Relaxed surfaces of Ac5Ir2O12 (C2/m)

Miller indices refer to the conventional cell with roughly a = 13.3 Å, b = 6.4 Å, c = 8.0 Å, beta = 107.0°. A slab's termination, or an adsorbate's site, needn't be the most stable one. Unless it was free, the lattice is the bulk crystal's, which may come from another functional.

A (001) slab (20 Ac, 8 Ir and 48 O atoms), relaxed in RPBE with the first 42 atoms held:
76
Lattice="7.415 0 0 -1.8615 11.5725 0 0 0 31.2208" pbc="T T F"
Ir 7.025 1.934 11.755
Ir 1.025 4.884 11.756
Ir 2.386 7.72 11.755
Ir 3.801 10.67 11.756
O 1.381 1.213 12.358
O 2.697 3.954 12.355
O 4.157 6.999 12.358
O 5.474 9.74 12.355
O 6.01 0.676 12.947
O 1.371 6.462 12.947
O -0.045 3.583 12.979
Ac 5.04 4.702 13.007
O 2.731 9.369 12.979
Ac 0.402 10.488 13.007
Ac 1.842 2.678 14.495
Ac 4.619 8.465 14.495
O 2.902 0.407 15.004
O 4.277 3.272 15.004
O 5.679 6.194 15.004
O -0.362 9.059 15.004
Ac 5.272 1.032 15.61
Ac 0.634 6.818 15.61
O 0.228 1.656 16.217
O 1.63 4.578 16.217
O 3.004 7.443 16.217
O 4.407 10.364 16.217
Ac 4.064 5.172 16.726
Ac -0.574 10.958 16.726
Ac 0.866 3.148 18.213
O 5.952 4.268 18.242
Ac 3.643 8.934 18.213
O 1.313 10.054 18.242
O 4.535 1.388 18.273
O -0.103 7.175 18.273
O 1.749 0.851 18.863
O 3.209 3.896 18.866
O 4.526 6.637 18.863
O -1.429 9.682 18.866
Ir 3.52 0.13 19.466
Ir 4.882 2.966 19.465
Ir 6.297 5.916 19.466
Ir 0.244 8.752 19.465
O 6.523 2.206 7.666
Ac 0.1 0.251 8.215
O 5.421 6.199 8.628
O 2.359 0.632 8.734
O -0.816 9.571 8.687
Ac 6.361 4.162 8.967
Ac 1.405 9.965 9.146
Ac 5.731 7.804 10.276
O 0.726 3.232 10.531
O 3.426 9.045 10.505
O 6.657 0.356 10.568
Ac 3.022 2.065 10.607
O 2.002 6.153 10.621
O 5.341 2.89 11.031
O 0.716 8.681 11.105
O 1.989 11.389 11.138
O -0.726 5.583 11.217
O 6.633 2.267 20.004
O 2.055 8.034 20.082
O 3.329 10.742 20.116
O 0.566 4.96 20.189
O 3.904 1.697 20.6
Ac 2.884 5.786 20.614
O 5.181 4.618 20.69
O -0.75 7.494 20.653
O 0.619 10.378 20.715
Ac 0.175 0.046 20.945
Ac 2.64 9.457 22.075
Ac -0.454 3.689 22.254
O 3.548 7.218 22.486
O 4.861 9.852 22.534
O 0.485 1.651 22.593
Ac 5.806 7.599 23.006
O -0.617 5.644 23.555

A (001) slab with O added as an adsorbate (20 Ac, 8 Ir and 49 O atoms, net moment 0.3 μB), relaxed in RPBE with the first 39 atoms held:
77
Lattice="7.415 0 0 -1.8615 11.5725 0 0 0 31.2208" pbc="T T F"
O 6.523 2.206 6.416
Ac 0.1 0.251 6.965
O 5.421 6.199 7.378
O -0.816 9.571 7.437
O 2.359 0.632 7.484
Ac 6.361 4.162 7.717
Ac 1.405 9.965 7.896
Ac 5.731 7.804 9.026
O 6.657 0.356 9.318
O 0.726 3.232 9.281
O 3.426 9.045 9.255
Ac 3.022 2.065 9.357
O 2.002 6.153 9.371
O 5.341 2.89 9.781
O 0.716 8.681 9.855
O 1.989 11.389 9.888
O -0.726 5.583 9.967
Ir 7.025 1.934 10.505
Ir 1.025 4.884 10.506
Ir 2.386 7.72 10.505
Ir 3.801 10.67 10.506
O 1.381 1.213 11.108
O 2.697 3.954 11.105
O 4.157 6.999 11.108
O 5.474 9.74 11.105
O 6.01 0.676 11.697
O -0.045 3.583 11.729
O 1.371 6.462 11.697
O 2.731 9.369 11.729
Ac 5.04 4.702 11.757
Ac 0.402 10.488 11.757
Ac 1.842 2.678 13.245
Ac 4.619 8.465 13.245
O 2.902 0.407 13.754
O 4.277 3.272 13.754
O 5.679 6.194 13.754
O -0.362 9.059 13.754
Ac 5.272 1.032 14.36
Ac 0.634 6.818 14.36
O 0.233 1.666 14.973
O 1.622 4.573 14.971
O 3.008 7.441 14.975
O 4.41 10.361 14.968
Ac 4.06 5.175 15.471
Ac -0.578 10.961 15.478
O 4.515 1.372 16.926
O 1.311 10.002 16.947
Ac 0.848 3.122 16.993
O 5.953 4.277 16.991
Ac 3.666 8.948 16.971
O -0.091 7.108 17.051
O 1.788 0.817 17.582
O 3.203 3.873 17.57
O 4.523 6.621 17.636
O -1.389 9.629 17.596
Ir 3.528 0.11 18.168
Ir 4.844 2.928 18.16
Ir 0.233 8.73 18.197
Ir 6.294 5.88 18.258
O 6.563 2.231 18.743
O 1.997 8.027 18.77
O 3.298 10.797 18.752
O 0.503 4.915 18.969
O 3.86 1.678 19.296
O 5.139 4.553 19.422
O -0.755 7.485 19.389
O 0.617 10.386 19.387
Ac 2.9 5.823 19.461
Ac -1.703 11.516 19.819
Ac -0.542 3.658 21.056
Ac 2.481 9.345 21.052
O 3.621 7.188 21.165
O 0.541 1.713 21.312
O 4.828 9.945 21.353
Ac 6.008 7.815 21.995
O -0.635 5.542 22.232
O 0.615 8.857 22.258

A (001) slab (20 Ac, 8 Ir and 48 O atoms, net moment 0.1 μB), relaxed in RPBE with the first 39 atoms held:
76
Lattice="7.415 0 0 -1.8615 11.5725 0 0 0 31.2208" pbc="T T F"
O 6.523 2.206 6.416
Ac 0.1 0.251 6.965
O 5.421 6.199 7.378
O -0.816 9.571 7.437
O 2.359 0.632 7.484
Ac 6.361 4.162 7.717
Ac 1.405 9.965 7.896
Ac 5.731 7.804 9.026
O 6.657 0.356 9.318
O 0.726 3.232 9.281
O 3.426 9.045 9.255
Ac 3.022 2.065 9.357
O 2.002 6.153 9.371
O 5.341 2.89 9.781
O 0.716 8.681 9.855
O 1.989 11.389 9.888
O -0.726 5.583 9.967
Ir 7.025 1.934 10.505
Ir 1.025 4.884 10.506
Ir 2.386 7.72 10.505
Ir 3.801 10.67 10.506
O 1.381 1.213 11.108
O 2.697 3.954 11.105
O 4.157 6.999 11.108
O 5.474 9.74 11.105
O 6.01 0.676 11.697
O -0.045 3.583 11.729
O 1.371 6.462 11.697
O 2.731 9.369 11.729
Ac 5.04 4.702 11.757
Ac 0.402 10.488 11.757
Ac 1.842 2.678 13.245
Ac 4.619 8.465 13.245
O 2.902 0.407 13.754
O 4.277 3.272 13.754
O 5.679 6.194 13.754
O -0.362 9.059 13.754
Ac 5.272 1.032 14.36
Ac 0.634 6.818 14.36
O 0.229 1.658 14.967
O 1.616 4.58 14.959
O 3.004 7.448 14.976
O 4.416 10.369 14.973
Ac 4.057 5.175 15.466
Ac -0.568 10.962 15.493
O 4.499 1.344 16.967
Ac 0.831 3.121 16.976
O 5.932 4.263 16.992
Ac 3.671 8.962 16.956
O 1.304 10.012 17.007
O -0.074 7.109 17.085
O 1.743 0.825 17.613
O 3.173 3.886 17.557
O 4.49 6.636 17.63
O -1.41 9.628 17.611
Ir 3.5 0.113 18.212
Ir 4.831 2.922 18.165
Ir 0.227 8.736 18.224
Ir 6.281 5.866 18.255
O 6.577 2.219 18.724
O 2.045 8.038 18.838
O 3.319 10.738 18.868
O 0.537 4.903 18.985
O 3.865 1.684 19.316
Ac 2.86 5.778 19.346
O 5.12 4.551 19.422
O -0.755 7.471 19.431
O 0.597 10.373 19.469
Ac 0.155 0.032 19.714
Ac 2.619 9.438 20.824
Ac -0.526 3.661 21.013
O 3.523 7.2 21.232
O 0.448 1.636 21.345
O 4.842 9.838 21.289
Ac 5.779 7.581 21.767
O -0.702 5.602 22.325
